Relaxed structures from a DFT study of O on As's site at the Ga core of the 90° Shockley partial in GaAs (F-43m)

They can include metastable forms and reference structures, such as a clean host or a free molecule. Learned potentials proposed many of the starting structures, and made any amorphous part.

The defect in the dipole's cell (As287Ga288O, charge -1), relaxed in r2SCAN:
576
Lattice="19.6274 -19.6999 0.0151 21.968 19.6999 -0.0305 0 0 16.0337" pbc="T T T"
As 20.439 -16.824 0.011
Ga 22.732 -15.992 0.009
As 15.684 -13.539 0.016
As 22.626 -13.534 0.007
Ga 18.007 -12.714 0.015
As 10.985 -10.255 0.032
As 17.974 -10.255 0.015
Ga 13.326 -9.431 0.007
Ga 20.293 -9.434 0.009
As 20.328 -6.975 0.009
As 27.202 -6.976 -0.002
Ga 29.508 -6.195 0.018
Ga 15.711 -6.149 0.011
Ga 22.642 -6.146 0.003
Ga 8.657 -6.04 0.031
As 36.237 -3.795 -0.01
As 15.836 -3.696 0.009
As 22.763 -3.686 0.001
As 29.565 -3.737 0.012
As 8.651 -3.565 0.035
Ga 3.84 -2.859 0.025
Ga 18.185 -2.876 0.002
Ga 25.081 -2.857 -0.007
As 18.508 -0.43 0.002
Ga 1.129 0.419 0.026
As 35.447 2.824 0.006
As 14.253 2.94 -0.01
As 21.12 2.869 -0.008
Ga 16.554 3.693 -0.005
Ga 23.452 3.712 -0.008
Ga 37.763 3.705 -0.009
Ga 9.899 3.815 0.001
As 16.673 6.143 0
As 30.598 6.107 0.035
As 23.575 6.168 -0.002
Ga 18.968 6.966 -0.004
Ga 25.907 6.989 0.004
Ga 32.938 6.959 0.006
As 12.137 9.417 -0.013
As 19.013 9.42 0.002
As 25.959 9.453 0.002
Ga 14.43 10.204 0.026
Ga 21.311 10.257 -0.004
Ga 28.29 10.292 0.018
As 21.288 12.715 -0.007
As 28.296 12.764 0.005
Ga 16.694 13.462 -0.008
Ga 23.594 13.545 -0.007
As 23.496 16.002 -0.017
Ga 18.86 16.797 -0.017
Ga 11.049 -2.703 0.132
As 3.475 -0.409 0.082
Ga 13.72 0.541 0.078
Ga 30.58 3.622 0.087
As 14.41 12.645 0.069
Ga 31.877 -3.014 0.216
Ga 11.373 -0.274 0.409
As 32.433 -0.625 0.726
As 34.729 -0.616 1.744
As 28.786 -0.47 1.948
Ga 24.307 0.43 1.933
As 10.878 2.704 1.897
As 16.988 -16.82 2.014
Ga 19.295 -15.987 2.016
As 19.174 -13.535 2.016
As 26.045 -13.477 1.989
Ga 14.477 -12.753 2.024
Ga 21.48 -12.714 2.011
As 14.472 -10.277 2.024
As 21.443 -10.258 2.01
As 28.302 -10.234 1.991
Ga 30.617 -9.503 2.001
Ga 9.817 -9.389 2.039
Ga 16.805 -9.44 2.023
Ga 23.742 -9.423 2.008
As 30.609 -7.075 2.007
As 16.847 -6.973 2.029
As 23.77 -6.971 2.006
As 9.844 -6.905 2.034
Ga 12.224 -6.155 2.017
Ga 19.18 -6.153 2.016
Ga 26.075 -6.166 2.001
As 12.321 -3.732 2.002
As 19.305 -3.694 2.021
As 26.167 -3.709 1.998
As 5.08 -3.641 2.03
Ga 35.113 -3.036 2.009
Ga 21.636 -2.857 2.002
Ga 28.471 -2.928 2.013
Ga 7.422 -2.76 2.045
Ga 14.677 -2.841 2.003
As 15.039 -0.395 1.974
As 21.951 -0.408 1.984
Ga 4.763 0.435 2.021
Ga 17.365 0.391 1.991
Ga 39.286 0.429 1.973
As 17.667 2.847 1.992
As 4.245 2.873 1.993
As 24.619 2.876 1.985
Ga 34.156 3.573 2.012
Ga 13.056 3.72 1.972
Ga 19.975 3.685 1.993
Ga 26.993 3.673 1.997
Ga 6.484 3.784 1.971
As 20.107 6.144 1.998
As 27.079 6.141 2.002
As 34.101 6.071 2.001
As 13.233 6.167 1.994
Ga 15.53 6.943 2.003
Ga 29.429 6.946 2.044
Ga 8.706 7.037 1.955
Ga 22.417 6.985 2
As 15.568 9.391 2.022
As 22.471 9.446 2.001
As 29.463 9.431 2.021
Ga 17.857 10.223 2.006
Ga 24.789 10.281 2.003
As 17.833 12.676 2.007
As 24.783 12.744 1.998
Ga 20.119 13.517 1.997
Ga 27.108 13.594 2.005
As 20.017 15.973 1.985
Ga 22.3 16.813 1.983
As 21.973 19.27 1.983
Ga 32.895 -6.302 2.115
As 7.205 -0.285 2.094
As 31.704 2.774 2.14
As 32.86 -3.87 2.24
Ga 31.032 0.399 2.452
As 11.608 -0.377 3.435
Ga 9.882 3.806 3.83
As 38.086 -0.434 3.915
Ga 27.637 0.409 3.903
Ga 35.702 0.413 3.882
As 14.232 2.838 3.939
As 9.833 6.24 3.947
As 20.448 -16.828 4.015
Ga 22.74 -15.999 4.018
As 15.68 -13.551 4.024
As 22.623 -13.545 4.013
Ga 18.003 -12.723 4.019
Ga 24.909 -12.707 4.007
As 10.984 -10.269 4.037
As 17.976 -10.265 4.02
As 24.864 -10.262 4.009
Ga 27.16 -9.465 4.001
Ga 13.323 -9.431 4.042
Ga 20.293 -9.441 4.014
As 13.355 -6.965 4.048
As 20.331 -6.983 4.014
As 27.159 -7.032 4.007
Ga 29.471 -6.33 4.011
Ga 15.691 -6.118 4.035
Ga 22.641 -6.147 4.008
Ga 8.685 -5.996 4.038
As 29.464 -3.914 4.001
As 36.245 -3.771 4.032
As 22.759 -3.692 4.003
As 15.789 -3.65 4.05
As 8.726 -3.498 4.041
Ga 3.819 -2.868 4.014
Ga 18.155 -2.855 4.025
Ga 25.071 -2.869 3.997
Ga 11.233 -2.731 3.974
As 3.511 -0.409 3.976
As 18.441 -0.406 4.039
As 25.336 -0.416 3.971
Ga 1.175 0.42 3.975
Ga 13.883 0.363 3.985
Ga 20.806 0.418 4.003
As 28.138 2.832 4.024
As 21.119 2.867 3.994
As 35.418 2.854 3.999
As 7.58 3.024 3.984
Ga 16.523 3.659 3.987
Ga 23.455 3.7 3.991
Ga 37.76 3.693 3.982
As 16.657 6.119 4.004
As 23.579 6.162 3.998
Ga 18.956 6.949 4
Ga 32.938 6.942 4.016
Ga 12.125 7.004 3.988
Ga 25.912 6.988 4.002
As 12.128 9.437 4.005
As 19.005 9.405 4.005
As 25.966 9.457 4.003
Ga 14.436 10.185 4.033
Ga 21.303 10.248 4.004
Ga 28.299 10.304 4.015
As 21.281 12.706 4
As 28.316 12.785 4.006
Ga 16.692 13.476 4.018
Ga 23.586 13.537 3.997
As 23.482 15.993 3.987
Ga 18.862 16.814 3.981
Ga 30.562 3.612 4.135
As 30.591 6.097 4.077
As 14.426 12.618 4.077
Ga 31.674 -3.041 4.244
Ga 8.09 0.634 4.269
As 31.155 -0.636 4.771
Ga 10.336 0.574 5.281
As 28.849 -0.616 5.761
As 34.783 -0.482 5.929
Ga 39.275 0.414 5.923
As 10.912 2.923 5.863
As 22.008 19.286 5.95
As 16.966 -16.833 6.018
Ga 19.279 -16.003 6.018
As 19.165 -13.548 6.023
As 26.038 -13.495 6.023
Ga 14.516 -12.721 6.036
Ga 21.472 -12.725 6.017
As 14.498 -10.262 6.038
As 21.434 -10.268 6.019
As 28.306 -10.253 6.003
Ga 30.61 -9.488 6.025
Ga 9.82 -9.395 6.04
Ga 16.823 -9.431 6.025
Ga 23.732 -9.433 6.009
As 30.607 -7.054 6.037
As 16.864 -6.972 6.023
As 23.757 -6.984 6.012
As 9.833 -6.907 6.043
Ga 19.193 -6.152 6.018
Ga 26.06 -6.192 6.011
Ga 12.183 -6.067 6.041
As 5.014 -3.699 6.021
As 19.319 -3.696 6.013
As 26.128 -3.746 6.01
Ga 28.428 -3.021 5.985
Ga 21.647 -2.859 6.008
Ga 35.087 -2.947 6.019
Ga 7.326 -2.818 6.008
As 21.948 -0.41 5.998
Ga 4.487 0.411 6.046
Ga 17.244 0.409 6.048
Ga 24.274 0.442 5.988
As 4.235 2.875 6.011
As 17.655 2.853 5.998
As 24.599 2.885 6.003
Ga 13.2 3.694 5.955
Ga 19.974 3.678 5.997
Ga 26.959 3.7 6
Ga 34.235 3.687 6.042
Ga 6.498 3.763 6.005
As 20.103 6.139 6.004
As 34.155 6.148 6.018
As 13.244 6.151 5.981
As 27.067 6.161 6.014
Ga 15.538 6.946 6.011
Ga 8.705 7.006 5.962
Ga 22.415 6.972 6.002
As 15.571 9.392 6.035
As 22.463 9.431 6.006
As 29.456 9.449 6.029
Ga 17.864 10.214 6.01
Ga 24.78 10.256 6.007
As 17.845 12.663 6.01
As 24.757 12.715 6.003
Ga 20.124 13.527 6.002
Ga 27.075 13.547 6.002
As 20.021 15.986 5.99
Ga 22.308 16.825 5.989
Ga 32.903 -6.294 6.09
As 12.233 -3.589 6.059
Ga 14.627 -2.786 6.069
As 6.762 -0.407 6.06
Ga 29.413 6.974 6.052
As 32.873 -3.858 6.172
As 14.836 -0.33 6.153
As 31.905 2.823 6.155
Ga 32.554 0.443 6.461
As 10.223 -0.376 7.638
As 25.49 -0.412 7.929
Ga 27.886 0.424 7.894
Ga 35.943 0.387 7.883
Ga 9.869 3.755 7.899
As 20.432 -16.83 8.026
Ga 22.722 -15.997 8.02
As 15.688 -13.548 8.04
As 22.622 -13.538 8.022
Ga 18.008 -12.718 8.031
Ga 24.901 -12.666 8.007
As 10.983 -10.254 8.05
As 17.977 -10.259 8.031
As 24.877 -10.223 8.013
Ga 13.32 -9.42 8.037
Ga 20.295 -9.436 8.024
Ga 27.181 -9.424 8.001
As 20.332 -6.977 8.024
As 27.203 -6.977 8.015
As 13.36 -6.948 8.025
Ga 29.509 -6.197 8.033
Ga 8.606 -6.111 8.047
Ga 15.708 -6.142 8.026
Ga 22.644 -6.143 8.017
As 36.239 -3.796 8.006
As 8.516 -3.655 8.045
As 15.83 -3.687 8.02
As 22.766 -3.683 8.014
As 29.567 -3.738 8.028
Ga 3.826 -2.868 8.036
Ga 18.183 -2.868 8.018
Ga 25.082 -2.854 8.008
Ga 10.828 -2.764 7.953
As 18.491 -0.421 7.994
As 38.245 -0.439 7.964
Ga 1.119 0.412 8.036
Ga 7.923 0.396 8.038
Ga 20.817 0.421 7.988
As 35.448 2.821 8.023
As 7.62 2.88 7.985
As 21.117 2.87 8.005
As 28.174 2.862 7.982
As 14.324 2.984 8.001
Ga 16.608 3.733 8.009
Ga 23.449 3.708 8.006
Ga 37.764 3.698 8.01
As 9.834 6.198 7.956
As 16.694 6.173 8.017
As 23.569 6.163 8.012
Ga 12.132 6.971 7.983
Ga 18.986 6.982 8.012
Ga 25.901 6.978 8.02
Ga 32.938 6.958 8.024
As 12.131 9.406 8
As 19.018 9.431 8.018
As 25.945 9.438 8.018
Ga 14.428 10.199 8.039
Ga 21.315 10.261 8.011
Ga 28.273 10.264 8.033
As 21.286 12.717 8.009
As 28.254 12.728 8.019
Ga 16.693 13.46 8.007
Ga 23.59 13.542 8.009
As 23.486 15.997 8
Ga 18.863 16.796 7.999
As 3.458 -0.418 8.086
Ga 30.579 3.622 8.103
As 30.597 6.107 8.051
As 14.408 12.641 8.084
Ga 31.878 -3.015 8.232
Ga 13.842 0.6 8.295
As 32.436 -0.625 8.743
Ga 11.609 0.602 9.402
As 34.733 -0.618 9.76
As 12.24 -3.549 9.93
Ga 24.313 0.432 9.941
As 10.946 2.944 9.913
Ga 8.698 7.022 9.948
As 16.988 -16.826 10.034
Ga 19.292 -15.99 10.033
As 19.174 -13.538 10.032
As 26.038 -13.489 9.993
Ga 14.476 -12.752 10.041
Ga 21.479 -12.715 10.025
As 14.473 -10.273 10.041
As 21.443 -10.259 10.025
As 28.303 -10.246 9.999
Ga 30.615 -9.507 10.013
Ga 16.809 -9.441 10.035
Ga 23.741 -9.419 10.018
As 30.609 -7.077 10.022
As 16.851 -6.975 10.038
As 23.771 -6.968 10.02
As 9.838 -6.893 10.048
Ga 19.184 -6.155 10.028
Ga 26.075 -6.163 10.016
Ga 12.189 -6.037 9.994
As 19.312 -3.695 10.027
As 26.167 -3.706 10.013
Ga 35.114 -3.038 10.026
Ga 21.643 -2.854 10.014
Ga 28.472 -2.927 10.028
Ga 14.685 -2.82 10.009
As 28.785 -0.468 9.962
As 21.96 -0.405 9.984
Ga 17.476 0.403 10.041
Ga 39.289 0.423 9.993
As 4.234 2.874 10.008
As 17.695 2.862 10.014
As 24.62 2.879 10.001
Ga 34.156 3.572 10.029
Ga 19.997 3.694 10.016
Ga 26.995 3.675 10.014
Ga 6.481 3.77 9.953
Ga 13.195 3.813 9.984
As 27.081 6.144 10.019
As 34.101 6.072 10.019
As 13.259 6.235 10.013
As 20.116 6.15 10.017
Ga 15.564 6.977 10.023
Ga 22.423 6.986 10.019
As 15.579 9.415 10.04
As 22.47 9.445 10.019
As 29.465 9.435 10.038
Ga 17.868 10.236 10.024
Ga 24.786 10.273 10.022
As 17.837 12.685 10.025
As 24.769 12.734 10.018
Ga 20.124 13.522 10.016
Ga 27.091 13.572 10.027
As 20.019 15.976 10.005
Ga 22.303 16.814 10.005
As 21.978 19.271 10.007
Ga 9.822 -9.383 10.058
Ga 32.895 -6.304 10.131
As 5.041 -3.666 10.053
Ga 7.367 -2.793 10.094
As 15.185 -0.408 10.067
Ga 4.659 0.426 10.072
Ga 29.431 6.949 10.062
As 7.04 -0.335 10.187
As 31.703 2.775 10.156
As 32.86 -3.872 10.257
Ga 31.031 0.4 10.467
As 11.685 -0.324 11.803
As 38.086 -0.434 11.935
Ga 27.637 0.411 11.918
Ga 35.702 0.413 11.899
Ga 9.835 3.836 11.928
As 20.444 -16.827 12.035
Ga 22.735 -15.994 12.034
As 15.682 -13.552 12.038
As 22.62 -13.541 12.029
Ga 18.005 -12.723 12.035
Ga 24.905 -12.699 12.01
As 17.977 -10.265 12.035
As 24.863 -10.256 12.018
Ga 27.161 -9.468 12.011
Ga 13.313 -9.39 12.035
Ga 20.295 -9.44 12.029
As 20.332 -6.983 12.028
As 27.16 -7.033 12.019
As 13.337 -6.905 12.023
Ga 29.471 -6.33 12.026
Ga 15.694 -6.123 12.04
Ga 22.641 -6.146 12.023
As 29.463 -3.914 12.017
As 15.8 -3.663 12.043
As 22.76 -3.69 12.018
Ga 18.17 -2.86 12.03
Ga 25.072 -2.866 12.013
Ga 11.214 -2.738 12.017
As 3.479 -0.414 12.044
As 25.335 -0.413 11.986
Ga 1.154 0.419 12.018
Ga 20.87 0.42 12.027
As 28.139 2.834 12.042
As 14.265 2.859 11.97
As 21.135 2.873 12.018
As 35.418 2.854 12.016
As 7.548 3.037 11.988
Ga 16.557 3.673 12.013
Ga 23.467 3.706 12.012
Ga 37.76 3.692 11.999
As 16.67 6.132 12.026
As 23.586 6.167 12.018
As 9.832 6.263 11.951
Ga 32.94 6.948 12.032
Ga 12.13 7.021 12.015
Ga 18.968 6.956 12.02
Ga 25.917 6.993 12.021
As 12.127 9.449 12.023
As 19.01 9.411 12.023
As 25.97 9.462 12.022
Ga 21.308 10.251 12.024
Ga 28.304 10.308 12.035
As 21.282 12.708 12.021
As 28.318 12.791 12.027
Ga 16.693 13.479 12.037
Ga 23.587 13.536 12.021
As 23.481 15.991 12.013
Ga 18.862 16.814 12.001
As 10.985 -10.259 12.055
Ga 8.689 -5.995 12.061
As 36.245 -3.77 12.05
As 8.72 -3.49 12.067
Ga 3.817 -2.872 12.053
As 18.534 -0.417 12.067
Ga 14.028 0.378 12.058
As 30.593 6.102 12.095
Ga 14.438 10.191 12.053
As 14.427 12.622 12.095
Ga 30.563 3.616 12.152
Ga 31.673 -3.041 12.26
Ga 8.026 0.645 12.261
As 31.153 -0.636 12.786
Ga 10.164 0.755 13.466
As 28.847 -0.616 13.777
As 34.781 -0.481 13.946
Ga 39.266 0.416 13.949
As 10.904 3.033 13.941
As 16.966 -16.83 14.037
Ga 19.279 -15.999 14.039
As 19.165 -13.544 14.042
As 26.033 -13.46 14.029
Ga 14.514 -12.711 14.041
Ga 21.474 -12.722 14.037
As 21.434 -10.265 14.036
As 14.493 -10.248 14.031
As 28.307 -10.243 14.017
Ga 30.612 -9.48 14.047
Ga 16.823 -9.43 14.038
Ga 23.733 -9.434 14.025
As 16.862 -6.973 14.035
As 23.756 -6.984 14.029
Ga 19.191 -6.154 14.033
Ga 26.061 -6.194 14.026
As 19.32 -3.699 14.028
As 26.127 -3.747 14.026
Ga 28.427 -3.021 14.002
Ga 21.65 -2.86 14.026
Ga 35.086 -2.945 14.037
As 21.972 -0.412 14.034
Ga 24.29 0.443 14.014
As 4.237 2.885 14.026
As 17.667 2.855 14.026
As 24.606 2.888 14.025
Ga 13.212 3.724 13.975
Ga 19.983 3.684 14.02
Ga 26.964 3.704 14.02
Ga 6.481 3.81 14.015
As 20.109 6.143 14.025
As 13.247 6.174 14.004
As 27.072 6.166 14.033
As 34.155 6.15 14.034
Ga 8.707 7.019 13.984
Ga 15.543 6.955 14.031
Ga 22.421 6.978 14.022
As 22.47 9.437 14.026
As 29.462 9.459 14.048
Ga 17.867 10.217 14.028
Ga 24.787 10.266 14.027
As 17.846 12.665 14.028
As 24.771 12.725 14.024
Ga 20.125 13.528 14.022
Ga 27.092 13.563 14.03
As 20.02 15.987 14.01
Ga 22.306 16.826 14.013
As 21.994 19.285 13.986
Ga 9.825 -9.381 14.061
As 30.607 -7.049 14.055
As 9.851 -6.89 14.061
Ga 32.903 -6.291 14.109
Ga 12.2 -6.044 14.053
As 5.048 -3.681 14.05
As 12.257 -3.569 14.103
Ga 7.372 -2.797 14.069
Ga 14.659 -2.815 14.066
As 6.8 -0.385 14.115
Ga 4.51 0.423 14.088
Ga 17.346 0.405 14.06
Ga 34.235 3.689 14.058
Ga 29.417 6.981 14.072
As 15.574 9.399 14.055
As 32.872 -3.855 14.19
As 14.984 -0.369 14.153
As 31.905 2.825 14.171
Ga 32.552 0.444 14.476
O 9.855 0.277 15.365
Ga 27.888 0.422 15.915
Ga 35.937 0.389 15.901
Ga 24.904 -12.662 16.035
As 24.877 -10.219 16.033
Ga 27.183 -9.424 16.022
As 13.37 -6.971 16.031
As 25.495 -0.414 15.956
As 38.235 -0.438 15.984
Ga 20.827 0.419 16.02
Ga 8.066 0.582 15.96
As 28.175 2.861 16
As 7.617 3 15.997
As 9.835 6.245 15.987
Ga 12.135 6.984 16.017
